Relaxed structures from a DFT study of these cases:
- a Se vacancy with added 2 H near the interface of amorphous HfO2 on monolayer WSe2
- a Se vacancy near the interface of amorphous HfO2 on monolayer WSe2

They can include metastable forms and reference structures, such as a clean host or a free molecule. Learned potentials proposed many of the starting structures, and made any amorphous part.

A periodic cell (H10Hf50O104Se31W16, charge +2), relaxed in r2SCAN+rVV10:
211
Lattice="13.1978 0 0 0 11.4296 0 0 0 20.1295" pbc="T T T"
Se 5.248 0.586 1.385
Se 8.579 0.536 1.514
Se 3.592 3.397 1.549
Se 6.89 3.419 1.488
Se 10.251 3.413 1.545
Se 5.231 6.293 1.533
Se 8.572 6.31 1.542
Se 6.951 9.189 1.531
Se 1.941 0.525 1.572
Se 11.869 0.552 1.597
Se 0.298 3.42 1.566
Se 1.951 6.297 1.602
Se 11.888 6.269 1.601
Se 0.306 9.133 1.6
Se 10.244 9.148 1.587
Se 3.561 9.199 1.567
W 5.272 2.356 3.114
W 6.816 11.131 3.122
W 1.945 2.435 3.215
W 8.555 2.451 3.154
W 3.613 5.329 3.21
W 6.901 5.328 3.171
W 10.209 5.317 3.218
W 5.258 8.244 3.16
W 8.567 8.214 3.22
W 3.721 11.121 3.164
W 11.858 2.46 3.251
W 0.317 5.312 3.261
W 1.967 8.21 3.264
W 11.866 8.175 3.267
W 0.312 11.025 3.28
W 10.2 11.043 3.252
Se 8.447 0.588 4.849
Se 3.636 3.342 4.789
Se 6.901 3.342 4.784
Se 5.273 6.323 4.813
Se 6.861 9.246 4.827
Se 2.061 0.554 4.888
Se 11.844 0.568 4.935
Se 0.311 3.404 4.912
Se 10.168 3.408 4.873
Se 1.975 6.277 4.902
Se 8.533 6.276 4.855
Se 11.844 6.254 4.924
Se 0.316 9.126 4.949
Se 10.196 9.14 4.924
Se 3.685 9.236 4.86
H 4.764 3.504 6.487
H 3.595 0.784 7.042
H 2.977 5.666 6.994
H 5.907 6.638 7.065
O 5.349 3.479 7.268
H 8.515 7.093 7.312
H 0.375 0.364 7.514
O 3.564 5.992 7.691
O 0.146 10.871 7.706
O 0.993 2.136 7.783
O 3.999 0.975 7.911
O 11.041 2.516 7.87
O 6.183 6.305 7.934
O 8.416 7.776 7.991
O 3.094 9.327 7.999
Hf 6.165 1.73 8.109
O 8.064 1.332 8.417
O 13.153 5.095 8.488
O 1.042 7.748 8.48
Hf 12.729 3.227 8.63
Hf 5.009 4.816 8.875
O 11.93 8.714 8.893
O 10.698 6.445 9.016
Hf 2.975 7.556 8.957
Hf 2.383 1.926 9.125
O 5.954 11.406 9.11
Hf 0.593 9.699 9.161
O 3.293 3.739 9.315
Hf 10.019 8.32 9.307
Hf 4.11 10.376 9.326
Hf 10.02 2.034 9.431
O 5.169 8.611 9.38
Hf 12.739 6.752 9.527
Hf 6.899 7.508 9.511
O 5.965 2.962 9.598
O 8.834 3.768 9.625
O 2.17 11.367 9.642
O 9.921 11.234 9.808
O 8.125 9.245 9.858
Hf 7.871 11.26 9.955
O 6.493 5.483 10.243
O 4.096 6.162 10.174
O 0.9 2.943 10.254
O 11.369 3.697 10.341
O 11.782 1.373 10.37
O 2.394 9.032 10.429
Hf 9.965 5.231 10.595
O 1.615 6.303 10.573
O 8.807 7.058 10.714
O 13.168 10.704 10.922
Hf 2.296 4.489 11.023
O 8.448 1.5 11.078
O 3.135 1.766 11.124
Hf 7.376 3.371 11.076
O 13.165 8.152 11.103
O 10.506 8.996 11.221
O 11.63 6.149 11.361
O 4.247 10.713 11.41
Hf 11.24 11.101 11.459
O 6.43 7.849 11.619
O 7.094 10.526 11.715
Hf 1.843 11.255 11.76
Hf 12.647 2.707 11.87
Hf 5.234 6.105 11.931
Hf 1.764 7.864 12.041
O 8.884 4.411 12.126
Hf 8.47 8.757 12.121
O 6.338 1.911 12.238
O 3.755 4.712 12.35
O 0.87 4.3 12.408
O 3.829 7.827 12.442
Hf 4.461 1.285 12.499
O 6.342 4.459 12.554
Hf 11.736 7.717 12.64
Hf 5.289 9.369 12.632
O 0.822 1.351 12.683
O 11.311 1.272 12.81
O 9.383 10.694 12.904
O 1.472 9.658 13.017
Hf 7.685 0.539 13.178
O 3 0.239 13.432
O 11.813 3.762 13.402
O 0.493 7.208 13.522
O 9.797 8.095 13.525
O 11.932 9.676 13.492
O 5.636 11.323 13.635
O 7.152 8.952 13.742
O 8.56 2.301 13.775
O 3.76 2.559 13.973
Hf 7.866 4.284 13.971
O 5.223 6.341 14.051
O 8.019 6.281 14.107
Hf 0.09 5.142 14.214
O 11.502 6.27 14.159
Hf 10.544 2.447 14.292
Hf 1.944 1.653 14.502
Hf 4.298 4.43 14.479
O 2.643 5.632 14.582
O 4.748 9.036 14.631
Hf 0.447 9.633 14.82
Hf 10.275 10.064 14.825
O 0.733 3.224 14.883
O 6.26 3.943 15.11
Hf 6.642 7.554 15.134
O 7.708 11.355 15.136
O 9.623 4.285 15.152
Hf 9.8 6.517 15.194
O 10.193 0.688 15.313
Hf 3.424 7.342 15.266
O 1.299 11.342 15.41
Hf 5.626 10.747 15.584
O 1.878 8.579 15.746
O 12.039 10.383 15.882
O 10.217 8.361 15.965
O 11.517 2.606 16.118
O 13.115 5.238 16.238
O 5.138 7.089 16.386
O 2.334 2.116 16.5
O 7.958 6.838 16.462
O 4.228 4.037 16.552
O 6.655 9.32 16.58
O 6.069 1.139 16.655
O 4.006 11.076 16.815
O 8.143 2.841 16.878
Hf 0.228 3.252 16.942
Hf 8.346 0.758 16.957
Hf 11.429 0.55 17.134
Hf 6.21 3.398 17.092
O 10.21 5.825 17.12
O 2.874 6.636 17.064
O 12.706 7.967 17.145
O 9.699 10.571 17.111
Hf 10.093 3.714 17.295
Hf 1.964 0.166 17.427
O 0.111 1.191 17.585
Hf 1.565 8.003 17.86
Hf 10.82 8.814 17.88
O 9.991 1.654 18.003
Hf 3.215 3.14 18.12
O 6.446 5.138 18.058
Hf 12.324 6.092 18.102
O 11.88 4.041 18.232
Hf 4.695 6.485 18.221
O 1.381 9.965 18.316
Hf 5.084 0.511 18.436
O 1.407 3.756 18.422
Hf 8.16 6.42 18.355
O 7.33 0.012 18.529
O 8.823 8.372 18.611
Hf 7.038 9.4 18.556
O 5.226 2.594 18.671
O 11.794 10.488 18.656
O 3.117 1.137 18.804
H 12.749 10.365 18.842
O 8.989 4.548 18.942
O 6.417 7.474 18.911
O 3.554 8.075 18.919
O 0.813 6.589 18.991
O 3.581 5.007 19.147
O 11.105 7.291 19.103
H 4.047 8.91 19.139
O 5.225 10.078 19.134
H 2.658 5.323 19.244
H 8.454 3.957 19.489

A periodic cell (H10Hf50O104Se31W16, charge +1, net moment 1 μB), relaxed in r2SCAN+rVV10:
211
Lattice="13.1978 0 0 0 11.4296 0 0 0 20.1295" pbc="T T T"
Se 5.243 0.57 1.388
Se 1.911 0.545 1.544
Se 8.615 0.559 1.5
Se 6.911 3.421 1.5
Se 10.271 3.431 1.543
Se 5.245 6.292 1.544
Se 8.576 6.316 1.544
Se 6.956 9.208 1.542
Se 11.877 0.562 1.597
Se 0.313 3.431 1.566
Se 3.62 3.377 1.575
Se 1.966 6.287 1.606
Se 11.902 6.276 1.604
Se 0.315 9.133 1.596
Se 3.568 9.17 1.559
Se 10.252 9.156 1.587
W 5.342 2.32 3.14
W 3.653 11.118 3.127
W 6.878 11.213 3.118
W 1.939 2.429 3.217
W 8.591 2.464 3.159
W 11.873 2.474 3.248
W 3.629 5.325 3.214
W 6.917 5.325 3.182
W 10.221 5.33 3.22
W 5.26 8.245 3.166
W 8.58 8.222 3.216
W 10.209 11.057 3.25
W 0.328 5.315 3.266
W 1.974 8.205 3.259
W 11.875 8.183 3.265
W 0.321 11.032 3.272
Se 3.664 3.318 4.779
Se 6.94 3.335 4.814
Se 5.286 6.326 4.818
Se 6.875 9.288 4.806
Se 2.056 0.555 4.895
Se 8.485 0.616 4.874
Se 11.857 0.576 4.927
Se 0.322 3.411 4.916
Se 10.194 3.425 4.876
Se 1.991 6.276 4.905
Se 8.545 6.29 4.859
Se 11.855 6.266 4.925
Se 0.328 9.131 4.941
Se 10.204 9.149 4.92
Se 3.68 9.248 4.851
H 4.744 3.516 6.475
H 3.051 5.782 6.932
H 3.596 0.803 7.035
H 5.943 6.618 7.043
O 5.325 3.494 7.265
H 8.513 7.13 7.283
H 0.386 0.392 7.468
O 3.565 6.029 7.718
O 0.152 10.909 7.697
O 1.007 2.16 7.785
O 4 0.982 7.908
O 11.047 2.53 7.87
O 6.206 6.301 7.924
O 8.419 7.791 7.987
Hf 6.18 1.742 8.064
O 2.976 9.376 8.065
O 8.075 1.345 8.414
O 13.153 5.107 8.525
O 1.042 7.745 8.494
Hf 12.737 3.236 8.629
Hf 5.018 4.825 8.866
O 11.946 8.736 8.9
O 10.703 6.47 9.021
Hf 2.974 7.563 8.998
Hf 2.396 1.944 9.123
Hf 0.649 9.721 9.113
O 5.965 11.416 9.078
O 3.3 3.758 9.323
Hf 10.027 8.346 9.292
O 5.136 8.616 9.329
Hf 4.113 10.4 9.323
Hf 10.027 2.042 9.425
Hf 12.736 6.777 9.54
Hf 6.899 7.515 9.494
O 5.98 2.964 9.57
O 8.837 3.774 9.617
O 2.175 11.392 9.652
O 8.12 9.258 9.849
O 9.924 11.236 9.8
Hf 7.87 11.274 9.945
O 6.505 5.487 10.239
O 4.121 6.176 10.18
O 0.906 2.952 10.256
O 11.36 3.693 10.345
O 11.797 1.373 10.354
O 2.378 9.057 10.481
Hf 9.959 5.242 10.587
O 1.649 6.328 10.578
O 8.796 7.069 10.7
O 13.176 10.688 10.904
Hf 2.3 4.499 11.025
O 8.451 1.506 11.072
O 3.151 1.784 11.123
Hf 7.375 3.37 11.062
O 13.157 8.13 11.139
O 10.504 8.999 11.215
O 11.614 6.143 11.372
O 4.265 10.721 11.399
Hf 11.256 11.1 11.438
O 6.413 7.867 11.595
O 7.093 10.535 11.709
Hf 1.84 11.234 11.758
Hf 12.65 2.707 11.862
Hf 5.245 6.107 11.933
O 8.88 4.418 12.117
Hf 1.757 7.871 12.071
Hf 8.469 8.765 12.106
O 6.338 1.909 12.229
O 3.76 4.717 12.349
O 0.867 4.316 12.401
Hf 4.461 1.285 12.498
O 6.342 4.455 12.544
O 3.829 7.834 12.46
Hf 5.29 9.374 12.643
O 0.824 1.346 12.673
Hf 11.728 7.712 12.651
O 11.31 1.271 12.793
O 9.379 10.692 12.9
O 1.453 9.66 13.041
Hf 7.685 0.537 13.177
O 3.001 0.228 13.426
O 11.818 3.756 13.397
O 9.784 8.086 13.513
O 11.924 9.667 13.504
O 0.484 7.22 13.56
O 5.639 11.322 13.645
O 7.15 8.944 13.731
O 8.562 2.299 13.764
O 3.753 2.554 13.971
Hf 7.865 4.28 13.963
O 5.23 6.337 14.054
O 8.01 6.275 14.111
Hf 0.089 5.139 14.212
O 11.496 6.259 14.16
Hf 10.546 2.445 14.284
Hf 1.94 1.636 14.499
Hf 4.297 4.423 14.477
O 2.646 5.63 14.575
O 4.761 9.033 14.644
Hf 0.433 9.603 14.848
Hf 10.265 10.068 14.821
O 0.736 3.217 14.872
O 6.259 3.927 15.1
O 9.62 4.28 15.142
Hf 6.648 7.559 15.147
O 7.719 11.352 15.136
Hf 9.794 6.513 15.192
O 10.204 0.688 15.302
Hf 3.436 7.335 15.269
O 1.291 11.329 15.411
Hf 5.633 10.744 15.602
O 1.907 8.582 15.749
O 12.029 10.377 15.891
O 10.211 8.361 15.954
O 11.519 2.607 16.109
O 13.127 5.233 16.23
O 5.148 7.081 16.39
O 2.332 2.114 16.494
O 4.229 4.029 16.546
O 7.965 6.83 16.466
O 6.667 9.321 16.596
O 6.079 1.131 16.666
O 4.009 11.081 16.817
O 8.146 2.838 16.87
Hf 0.236 3.246 16.935
Hf 8.344 0.756 16.967
Hf 11.432 0.554 17.131
Hf 6.215 3.4 17.091
O 10.226 5.819 17.104
O 2.882 6.622 17.06
O 12.722 7.971 17.108
O 9.699 10.575 17.104
Hf 10.097 3.714 17.29
Hf 1.972 0.164 17.424
O 0.112 1.192 17.58
Hf 1.581 8.002 17.855
Hf 10.827 8.819 17.866
O 9.993 1.655 17.997
Hf 3.219 3.14 18.124
O 6.448 5.138 18.05
Hf 12.334 6.092 18.084
O 11.887 4.041 18.219
Hf 4.7 6.483 18.229
O 1.383 9.964 18.304
O 1.411 3.764 18.408
Hf 8.16 6.424 18.367
O 7.336 0.014 18.543
Hf 5.09 0.515 18.46
O 8.832 8.373 18.598
Hf 7.043 9.403 18.594
O 5.23 2.6 18.664
O 11.789 10.494 18.653
O 3.12 1.142 18.799
O 8.996 4.552 18.931
O 6.423 7.471 18.909
O 3.56 8.084 18.889
H 12.738 10.377 18.866
O 0.815 6.593 18.976
O 3.592 5.001 19.146
O 11.121 7.298 19.076
H 4.047 8.915 19.135
O 5.218 10.073 19.118
H 2.673 5.317 19.274
H 8.494 3.971 19.52

A periodic cell (H10Hf50O104Se31W16), relaxed in r2SCAN+rVV10:
211
Lattice="13.1978 0 0 0 11.4296 0 0 0 20.1295" pbc="T T T"
Se 5.183 0.601 1.379
Se 1.858 0.563 1.549
Se 8.588 0.603 1.51
Se 6.907 3.466 1.484
Se 10.253 3.47 1.544
Se 5.205 6.306 1.538
Se 8.537 6.362 1.539
Se 11.84 0.596 1.616
Se 3.599 3.376 1.601
Se 0.283 3.457 1.565
Se 1.924 6.304 1.6
Se 11.86 6.32 1.592
Se 0.264 9.162 1.6
Se 3.506 9.179 1.551
Se 10.207 9.198 1.6
Se 6.902 9.277 1.567
W 5.415 2.34 3.146
W 3.606 11.115 3.1
W 6.836 11.339 3.142
W 1.881 2.435 3.224
W 8.578 2.518 3.165
W 3.592 5.345 3.209
W 6.89 5.357 3.179
W 10.187 5.372 3.216
W 5.188 8.255 3.159
W 8.535 8.261 3.216
W 11.846 2.516 3.258
W 0.288 5.343 3.262
W 1.925 8.221 3.257
W 11.83 8.215 3.27
W 0.281 11.055 3.283
W 10.17 11.099 3.264
Se 3.662 3.315 4.752
Se 6.949 3.386 4.845
Se 5.247 6.346 4.816
Se 6.811 9.346 4.783
Se 2.04 0.562 4.896
Se 11.826 0.613 4.939
Se 8.459 0.679 4.903
Se 0.294 3.445 4.928
Se 10.173 3.476 4.88
Se 1.958 6.292 4.906
Se 8.507 6.334 4.857
Se 11.818 6.298 4.922
Se 0.285 9.151 4.945
Se 10.154 9.183 4.926
Se 3.633 9.268 4.853
H 4.7 3.504 6.46
H 3.064 5.856 6.941
H 3.593 0.78 7.025
H 5.957 6.635 7.036
O 5.299 3.488 7.246
H 8.523 7.138 7.271
H 0.432 0.371 7.447
O 3.594 6.088 7.723
O 0.194 10.901 7.718
O 1.043 2.122 7.768
O 11.036 2.551 7.819
O 4.005 0.948 7.899
O 6.227 6.314 7.916
Hf 6.189 1.746 8.016
O 8.449 7.776 7.999
O 2.901 9.396 8.162
O 8.08 1.354 8.395
O 1.074 7.695 8.526
Hf 12.754 3.177 8.592
O 13.165 5.055 8.554
Hf 5.039 4.828 8.839
O 11.989 8.7 8.915
O 10.736 6.44 9.038
Hf 2.428 1.936 9.122
Hf 2.999 7.542 9.067
Hf 0.701 9.688 9.099
O 5.978 11.423 9.059
O 3.287 3.799 9.231
Hf 10.067 8.312 9.296
O 5.137 8.627 9.338
Hf 4.127 10.418 9.341
Hf 10.028 2.055 9.369
O 5.998 2.967 9.535
Hf 6.923 7.508 9.497
O 8.841 3.771 9.605
Hf 12.774 6.729 9.562
O 9.925 11.253 9.735
O 2.217 11.418 9.754
O 8.157 9.257 9.856
Hf 7.867 11.277 9.928
O 11.878 1.349 10.198
O 0.93 2.921 10.225
O 6.551 5.481 10.23
O 4.193 6.179 10.185
O 11.352 3.646 10.33
Hf 9.979 5.213 10.6
O 1.726 6.27 10.588
O 2.355 9.049 10.575
O 8.834 7.064 10.704
O 13.156 10.602 10.904
Hf 7.377 3.362 11.045
Hf 2.372 4.409 11.023
O 8.445 1.494 11.054
O 3.276 2.014 11.099
O 13.191 8.04 11.183
O 10.551 9.007 11.219
Hf 11.259 11.128 11.313
O 11.632 6.085 11.397
O 4.287 10.738 11.403
O 6.455 7.869 11.599
O 7.096 10.535 11.698
Hf 12.69 2.654 11.796
Hf 1.81 11.024 11.84
Hf 5.295 6.103 11.944
O 8.891 4.387 12.12
Hf 1.79 7.78 12.139
Hf 8.509 8.778 12.096
O 6.338 1.907 12.248
O 3.815 4.711 12.347
O 0.91 4.234 12.375
Hf 4.443 1.292 12.487
O 6.377 4.448 12.537
O 3.883 7.822 12.484
O 0.819 1.248 12.628
O 11.282 1.288 12.638
Hf 5.34 9.385 12.645
Hf 11.763 7.671 12.669
O 9.394 10.671 12.89
O 1.435 9.514 13.133
Hf 7.686 0.529 13.182
O 11.811 3.728 13.31
O 2.996 0.174 13.411
O 9.803 8.067 13.515
O 0.495 7.093 13.573
O 7.224 8.963 13.733
O 11.989 9.516 13.706
O 5.646 11.313 13.653
O 8.606 2.274 13.769
O 3.703 2.511 13.982
Hf 7.875 4.246 13.971
Hf 0.07 5.057 14.134
O 8.015 6.245 14.135
O 5.284 6.317 14.075
Hf 10.585 2.417 14.23
O 11.484 6.211 14.158
Hf 1.882 1.53 14.493
Hf 4.289 4.376 14.456
O 2.695 5.62 14.54
O 4.874 9.014 14.643
O 0.672 3.104 14.811
Hf 10.298 9.998 14.8
O 10.497 0.596 15.12
O 6.252 3.867 15.079
O 9.634 4.264 15.142
Hf 6.685 7.577 15.147
Hf 0.384 9.353 15.125
O 7.703 0.038 15.16
Hf 9.796 6.492 15.191
Hf 3.543 7.311 15.243
O 1.19 11.261 15.447
Hf 5.627 10.766 15.624
O 2.215 8.696 15.747
O 10.179 8.329 15.998
O 11.493 2.617 16.098
O 13.183 5.151 16.127
O 11.961 10.184 16.157
O 5.218 7.114 16.418
O 2.282 2.101 16.479
O 4.216 4.011 16.534
O 7.975 6.846 16.494
O 13.137 7.865 16.623
O 6.681 9.386 16.648
O 6.053 1.152 16.723
O 3.995 11.111 16.813
O 8.115 2.881 16.887
Hf 0.235 3.209 16.903
O 2.96 6.553 17.021
O 9.573 10.664 16.987
Hf 11.409 0.58 17.066
Hf 8.245 0.796 17.057
Hf 6.178 3.391 17.088
O 10.254 5.833 17.091
Hf 10.104 3.742 17.273
Hf 1.93 0.14 17.415
O 0.068 1.182 17.591
Hf 12.413 6.162 17.83
Hf 1.72 7.988 17.8
O 9.959 1.668 17.948
Hf 10.608 8.989 17.887
Hf 3.184 3.134 18.114
O 11.915 4.122 18.144
O 6.441 5.133 18.054
Hf 4.704 6.44 18.226
O 1.379 9.926 18.256
O 1.387 3.769 18.38
Hf 8.104 6.42 18.39
Hf 5.033 0.536 18.506
O 7.278 0.037 18.634
O 5.192 2.617 18.674
O 8.8 8.403 18.664
Hf 6.963 9.42 18.674
O 3.072 1.147 18.797
O 11.375 7.521 18.837
O 11.518 10.652 18.755
O 9.005 4.589 18.924
O 0.816 6.615 18.851
O 6.408 7.467 18.931
O 3.605 8.043 18.898
O 3.579 4.976 19.147
H 4.082 8.886 19.144
O 5.139 10.067 19.117
H 12.383 10.552 19.18
H 2.668 5.298 19.307
H 8.547 4.008 19.55

A periodic cell (H10Hf50O104Se31W16, charge +2), relaxed in HSE06+D3(BJ):
211
Lattice="13.1978 0 0 0 11.4296 0 0 0 20.1295" pbc="T T T"
Se 5.225 0.624 1.41
Se 1.919 0.569 1.537
Se 8.558 0.581 1.491
Se 3.572 3.45 1.526
Se 0.282 3.461 1.538
Se 6.865 3.472 1.466
Se 10.228 3.456 1.522
Se 5.208 6.35 1.521
Se 8.555 6.357 1.528
Se 3.537 9.24 1.541
Se 6.934 9.228 1.519
Se 11.848 0.598 1.566
Se 1.928 6.344 1.562
Se 11.859 6.321 1.556
Se 0.287 9.178 1.571
Se 10.217 9.192 1.561
W 5.248 2.449 3.097
W 8.525 2.498 3.121
W 6.881 5.376 3.138
W 5.235 8.302 3.137
W 3.651 11.143 3.147
W 6.833 11.155 3.109
W 1.936 2.474 3.179
W 11.839 2.504 3.208
W 0.293 5.364 3.208
W 3.582 5.377 3.175
W 10.194 5.364 3.177
W 1.946 8.249 3.225
W 11.844 8.219 3.221
W 8.545 8.259 3.193
W 0.295 11.075 3.236
W 10.181 11.092 3.213
H 5.267 0.661 4.052
Se 6.889 3.425 4.745
Se 2.007 0.602 4.849
Se 8.46 0.638 4.811
Se 3.598 3.414 4.755
Se 0.296 3.453 4.849
Se 10.152 3.453 4.822
Se 8.521 6.317 4.806
Se 5.245 6.371 4.766
Se 3.639 9.26 4.83
Se 6.853 9.27 4.798
Se 11.83 0.614 4.88
Se 1.945 6.319 4.853
Se 11.829 6.3 4.865
Se 0.291 9.171 4.891
Se 10.185 9.186 4.871
H 4.729 3.451 6.508
H 5.823 6.653 7.059
O 5.357 3.447 7.244
H 2.795 5.648 7.307
H 8.504 7.029 7.343
H 0.411 0.374 7.53
O 3.558 6.093 7.689
O 0.172 10.879 7.684
O 1.02 2.147 7.758
O 11.048 2.499 7.833
O 6.164 6.301 7.889
O 8.416 7.735 7.991
O 4.069 0.998 8.242
Hf 6.037 1.694 8.192
O 2.852 9.431 8.162
O 8.012 1.344 8.443
O 13.145 5.077 8.466
O 1.075 7.697 8.546
Hf 12.746 3.208 8.611
Hf 4.996 4.832 8.863
O 11.965 8.653 8.902
O 10.71 6.41 9.016
O 6.057 11.24 9.017
Hf 2.44 1.923 9.092
Hf 3.025 7.594 9.081
Hf 0.665 9.676 9.103
O 3.216 3.855 9.201
Hf 10.033 8.272 9.31
O 5.073 8.625 9.259
Hf 4.088 10.515 9.287
Hf 9.996 2.033 9.371
Hf 12.761 6.717 9.546
Hf 6.843 7.523 9.483
O 5.904 2.991 9.632
O 8.82 3.744 9.609
O 9.92 11.211 9.73
O 2.138 0.003 9.797
O 8.137 9.209 9.841
Hf 7.885 11.235 9.913
O 0.859 2.909 10.237
O 6.537 5.48 10.221
O 4.239 6.244 10.163
O 11.758 1.336 10.333
O 11.342 3.65 10.309
Hf 9.959 5.202 10.581
O 1.744 6.228 10.612
O 2.309 9.048 10.592
O 8.827 7.048 10.714
O 13.091 10.583 10.916
O 8.441 1.466 11.082
O 3.22 2.136 11.115
Hf 7.366 3.348 11.055
Hf 2.329 4.323 11.068
O 13.175 8.016 11.174
O 10.524 8.982 11.218
O 11.603 6.087 11.374
O 4.304 10.779 11.352
Hf 11.197 11.092 11.379
O 6.417 7.879 11.558
O 7.116 10.511 11.694
Hf 12.638 2.62 11.83
Hf 1.728 11 11.839
Hf 5.284 6.104 11.935
O 8.869 4.384 12.105
Hf 1.768 7.733 12.117
Hf 8.487 8.747 12.082
O 6.312 1.893 12.228
O 3.797 4.741 12.343
Hf 4.41 1.295 12.429
O 0.866 4.2 12.415
O 3.86 7.83 12.475
O 6.352 4.437 12.551
Hf 5.308 9.391 12.608
O 0.788 1.241 12.654
Hf 11.743 7.655 12.653
O 11.301 1.211 12.797
O 9.402 10.672 12.884
Hf 7.668 0.535 13.13
O 1.396 9.489 13.156
O 11.764 3.701 13.335
O 2.968 0.186 13.356
O 0.478 7.03 13.544
O 9.785 8.075 13.516
O 5.627 11.319 13.61
O 7.171 8.943 13.69
O 11.958 9.523 13.665
O 8.578 2.279 13.764
Hf 7.891 4.26 13.949
O 3.706 2.509 13.961
Hf 0.006 5.035 14.142
O 11.456 6.208 14.146
O 5.287 6.335 14.06
O 8.025 6.256 14.104
Hf 10.543 2.393 14.278
Hf 4.341 4.369 14.425
Hf 1.894 1.558 14.465
O 2.77 5.602 14.602
O 4.835 9.024 14.626
Hf 10.288 10.036 14.776
O 0.674 3.118 14.851
O 6.293 3.901 15.093
Hf 6.672 7.568 15.098
Hf 0.378 9.439 15.066
O 7.701 11.379 15.108
O 9.63 4.268 15.155
Hf 9.782 6.515 15.177
O 10.198 0.656 15.336
Hf 3.536 7.309 15.257
O 1.256 11.262 15.444
Hf 5.651 10.761 15.553
O 2.079 8.599 15.772
O 10.2 8.371 15.95
O 11.958 10.348 16.01
O 11.511 2.595 16.123
O 13.157 5.19 16.156
O 7.983 6.872 16.444
O 5.224 7.117 16.407
O 2.31 2.091 16.472
O 4.268 3.974 16.516
O 6.099 1.154 16.645
O 6.704 9.364 16.569
O 12.923 8.031 16.83
O 4.041 11.096 16.804
Hf 8.337 0.783 16.937
O 8.162 2.861 16.89
Hf 0.251 3.227 16.916
Hf 6.228 3.397 17.078
O 10.217 5.846 17.11
O 2.985 6.615 17.08
Hf 11.415 0.579 17.165
O 9.636 10.613 17.215
Hf 10.119 3.729 17.285
Hf 1.968 0.169 17.41
O 0.106 1.198 17.605
Hf 1.705 8.023 17.828
Hf 10.804 8.918 17.82
Hf 12.398 6.149 17.902
O 9.99 1.695 18.019
O 6.476 5.146 18.05
Hf 3.24 3.124 18.07
O 11.925 4.119 18.178
Hf 4.759 6.491 18.223
Hf 8.183 6.434 18.319
O 1.412 9.968 18.311
Hf 5.11 0.507 18.407
O 1.448 3.767 18.376
O 7.324 0.049 18.535
Hf 7.102 9.431 18.517
O 8.883 8.37 18.628
O 5.248 2.583 18.66
O 11.797 10.534 18.706
O 3.141 1.141 18.786
O 9.016 4.581 18.946
O 0.826 6.634 18.879
O 11.302 7.424 18.949
O 6.482 7.5 18.915
O 3.632 8.089 18.947
H 12.749 10.391 18.853
O 3.642 4.983 19.13
H 4.149 8.92 19.122
O 5.284 10.082 19.14
H 2.718 5.291 19.182
H 8.457 3.983 19.448
